Relaxed structures: Fm-3m Cu(110) on Cmcm Fe3Al2Si4(010)

4 cells of Cu(110) on 1 of Fe3Al2Si4(010), with [001] along [100]; the film is strained by +1.4% and −1.3% in the plane and −0.1% along its normal. The learned potential PET-MAD placed the film on the substrate, for up to three pairs of terminations. DFT then relaxed up to 6 Å on each side of the interface, with the rest of the substrate held and the rest of the film rigid, and the same atoms of each slab alone.

The interface (Al8Cu40Fe12Si16), relaxed in r2SCAN+rVV10:
76
Lattice="3.6206 0 0 0 9.9613 0 0 0 38.4" pbc="T T F"
Si 0.001 2.487 7.233
Al 1.808 1.029 8.359
Al 1.807 3.948 8.363
Si 0 7.466 8.391
Fe 3.617 2.491 9.569
Fe 1.807 6.251 9.613
Fe 1.809 8.695 9.609
Si 3.619 0.145 9.911
Si 3.617 4.836 9.912
Si 0 7.475 10.705
Si 1.808 2.492 10.878
Si 1.81 5.109 11.615
Si 1.81 9.831 11.616
Fe 3.62 1.252 11.989
Fe 3.62 3.729 11.989
Fe 1.811 7.472 12.032
Al 0 6.074 13.093
Al 0 8.868 13.093
Si 1.81 2.49 13.234
Si 1.811 7.47 14.3
Al 0 1.103 14.523
Al 0 3.876 14.522
Fe 0 6.212 15.578
Fe 0.001 8.727 15.578
Fe 1.81 2.489 15.67
Si 1.811 0.165 16.018
Si 1.811 4.812 16.018
Si 1.811 7.469 16.619
Si 0.001 2.488 17.27
Si 0.001 5.131 17.642
Si 0.001 9.806 17.642
Fe 0.001 7.468 17.886
Fe 1.811 1.189 18.105
Fe 1.811 3.787 18.105
Al 1.811 6.165 19.06
Al 1.811 8.769 19.06
Cu 0.001 2.484 19.71
Cu 0.001 0.074 20.098
Cu 0.001 4.894 20.097
Cu 0.001 7.465 20.351
Cu 1.812 1.284 21.125
Cu 1.812 3.681 21.123
Cu 1.812 6.169 21.502
Cu 1.812 8.757 21.503
Cu 0.001 2.482 22.43
Cu 0.002 0.029 22.612
Cu 0.002 4.934 22.611
Cu 0.002 7.462 22.749
Cu 1.812 1.257 23.781
Cu 1.812 3.705 23.781
Cu 1.812 6.198 23.941
Cu 1.812 8.726 23.941
Cu 0.002 0.01 25.116
Cu 0.002 2.481 25.065
Cu 0.002 4.952 25.115
Cu 0.002 7.462 25.174
Cu 1.812 1.236 26.386
Cu 1.812 3.726 26.386
Cu 1.812 6.217 26.386
Cu 1.812 8.707 26.386
Cu 0.002 2.481 27.621
Cu 0.002 4.972 27.621
Cu 0.002 7.462 27.621
Cu 0.002 9.952 27.621
Cu 1.812 1.237 28.851
Cu 1.812 3.728 28.851
Cu 1.812 6.218 28.851
Cu 1.812 8.708 28.851
Cu 0 2.479 30.148
Cu 0 4.969 30.148
Cu 0 7.46 30.148
Cu 0 9.95 30.148
Cu 1.81 1.232 31.273
Cu 1.81 3.722 31.273
Cu 1.81 6.213 31.273
Cu 1.81 8.703 31.273

The strained slab of Fm-3m Cu(110) alone (Cu40), relaxed in r2SCAN+rVV10:
40
Lattice="3.6206 0 0 0 9.9613 0 0 0 25.6" pbc="T T F"
Cu 0.002 2.478 7.233
Cu 0.002 4.968 7.233
Cu 0.002 7.459 7.233
Cu 0.002 9.949 7.233
Cu 1.812 1.233 8.353
Cu 1.812 3.723 8.353
Cu 1.812 6.214 8.353
Cu 1.812 8.704 8.353
Cu 0.002 2.479 9.666
Cu 0.002 4.969 9.666
Cu 0.002 7.46 9.666
Cu 0.002 9.95 9.666
Cu 1.813 1.234 10.904
Cu 1.813 3.724 10.904
Cu 1.813 6.214 10.904
Cu 1.813 8.705 10.904
Cu 0.002 2.479 12.163
Cu 0.002 4.969 12.163
Cu 0.002 7.46 12.163
Cu 0.002 9.95 12.163
Cu 1.813 1.234 13.421
Cu 1.813 3.724 13.421
Cu 1.813 6.214 13.421
Cu 1.813 8.705 13.421
Cu 0.002 2.479 14.656
Cu 0.002 4.969 14.656
Cu 0.002 7.46 14.656
Cu 0.002 9.95 14.656
Cu 1.812 1.235 15.886
Cu 1.812 3.725 15.886
Cu 1.812 6.216 15.886
Cu 1.812 8.706 15.886
Cu 0.001 2.477 17.183
Cu 0.001 4.967 17.183
Cu 0.001 7.457 17.183
Cu 0.001 9.947 17.183
Cu 1.81 1.23 18.309
Cu 1.81 3.72 18.309
Cu 1.81 6.21 18.309
Cu 1.81 8.7 18.309

The interface (Al8Cu40Fe12Si16), relaxed in r2SCAN+rVV10:
76
Lattice="3.6206 0 0 0 9.9613 0 0 0 38.4" pbc="T T F"
Si 3.62 7.465 7.549
Al 1.809 1.132 7.696
Al 1.805 3.851 7.696
Fe 0.001 2.492 8.734
Fe 1.806 6.24 8.771
Fe 1.807 8.706 8.766
Si 3.62 0.136 9.064
Si 3.619 4.848 9.064
Si 3.62 7.475 9.867
Si 1.81 2.491 10.094
Si 1.809 5.119 10.783
Si 1.809 9.823 10.783
Fe 3.62 1.246 11.152
Fe 3.62 3.737 11.153
Fe 1.81 7.473 11.198
Al 3.62 6.062 12.274
Al 3.62 8.885 12.275
Si 1.809 2.492 12.421
Si 1.81 7.458 13.507
Al 3.62 1.134 13.663
Al 3.62 3.899 13.716
Fe 3.62 8.64 14.71
Fe 1.809 2.496 14.76
Fe 3.62 6.184 14.829
Si 1.81 0.041 15.019
Si 1.81 4.798 15.258
Si 1.81 7.421 15.883
Si 3.62 2.502 16.332
Si 3.62 9.799 16.71
Fe 1.81 1.191 16.918
Si 0 5.146 17.006
Fe 0 7.521 17.192
Fe 1.81 3.7 17.306
Al 1.81 6.388 18.427
Al 1.81 9.157 18.395
Si 1.811 1.952 18.919
Cu 0.001 3.188 19.699
Cu 0.001 8.036 19.722
Cu 0.001 5.571 19.786
Cu 0.001 0.64 19.88
Cu 1.811 4.356 20.955
Cu 1.811 6.829 21.004
Cu 1.811 9.319 21.01
Cu 1.812 1.88 21.189
Cu 0.001 3.134 22.308
Cu 0.001 5.589 22.262
Cu 0.001 8.075 22.26
Cu 0.001 0.596 22.362
Cu 1.812 4.346 23.53
Cu 1.812 6.833 23.53
Cu 1.812 9.319 23.547
Cu 1.812 1.856 23.601
Cu 0.002 0.602 24.825
Cu 0.002 3.105 24.808
Cu 0.001 5.591 24.777
Cu 0.002 8.072 24.779
Cu 1.812 1.851 26.058
Cu 1.812 4.341 26.058
Cu 1.812 6.832 26.058
Cu 1.812 9.322 26.058
Cu 0.002 0.606 27.293
Cu 0.002 3.096 27.293
Cu 0.002 5.587 27.293
Cu 0.002 8.077 27.293
Cu 1.812 1.852 28.523
Cu 1.812 4.343 28.523
Cu 1.812 6.833 28.523
Cu 1.812 9.323 28.523
Cu 0 0.604 29.821
Cu 0 3.094 29.821
Cu 0 5.584 29.821
Cu 0 8.075 29.821
Cu 1.81 1.847 30.946
Cu 1.81 4.337 30.946
Cu 1.81 6.827 30.946
Cu 1.81 9.318 30.946

The interface (Al8Cu40Fe12Si16), relaxed in r2SCAN+rVV10:
76
Lattice="3.6206 0 0 0 9.9613 0 0 0 38.4" pbc="T T F"
Al 1.806 1.146 7.378
Al 1.803 3.837 7.38
Fe 3.619 2.492 8.413
Fe 1.807 6.177 8.432
Fe 1.808 8.769 8.426
Si 3.62 0.133 8.723
Si 3.618 4.85 8.725
Si 3.62 7.472 9.197
Si 1.81 2.491 9.759
Si 1.81 5.134 10.425
Si 1.809 9.807 10.422
Fe 3.619 1.243 10.811
Fe 3.62 3.739 10.813
Fe 1.81 7.474 10.829
Al 0 6.086 11.891
Al 3.62 8.861 11.892
Si 1.808 2.491 12.075
Si 1.81 7.471 13.144
Al 3.62 1.089 13.303
Al 3.62 3.893 13.302
Fe 1.81 2.49 14.407
Fe 0 6.236 14.419
Fe 3.62 8.705 14.419
Si 1.81 0.145 14.79
Si 1.81 4.834 14.79
Si 1.81 7.47 15.527
Si 3.62 2.489 15.861
Si 0 5.093 16.444
Si 0 9.845 16.445
Fe 1.81 1.265 16.833
Fe 1.81 3.712 16.832
Fe 0 7.469 16.855
Al 1.81 5.941 17.92
Al 1.81 8.995 17.92
Si 0.001 2.485 18.325
Si 0.001 7.467 19.142
Cu 1.811 1.175 19.509
Cu 1.811 3.795 19.507
Cu 1.811 6.218 20.238
Cu 1.811 8.712 20.238
Cu 0.001 2.484 20.835
Cu 0.001 0.045 21.154
Cu 0.001 4.922 21.154
Cu 0.001 7.464 21.47
Cu 1.812 1.26 22.255
Cu 1.812 3.708 22.255
Cu 1.812 6.188 22.625
Cu 1.812 8.741 22.625
Cu 0.002 2.485 23.555
Cu 0.002 0.035 23.7
Cu 0.002 4.934 23.7
Cu 0.002 7.465 23.848
Cu 1.812 1.258 24.897
Cu 1.812 3.714 24.897
Cu 1.812 6.202 25.034
Cu 1.812 8.732 25.034
Cu 0.002 2.487 26.234
Cu 0.002 4.977 26.234
Cu 0.002 7.467 26.234
Cu 0.002 9.958 26.234
Cu 1.812 1.242 27.468
Cu 1.812 3.732 27.468
Cu 1.812 6.222 27.468
Cu 1.812 8.713 27.468
Cu 0.002 2.488 28.698
Cu 0.002 4.978 28.698
Cu 0.002 7.469 28.698
Cu 0.002 9.959 28.698
Cu 1.81 1.239 29.996
Cu 1.81 3.73 29.996
Cu 1.81 6.22 29.996
Cu 1.81 8.71 29.996
Cu 3.62 2.483 31.121
Cu 3.62 4.973 31.121
Cu 3.62 7.463 31.121
Cu 3.62 9.954 31.121
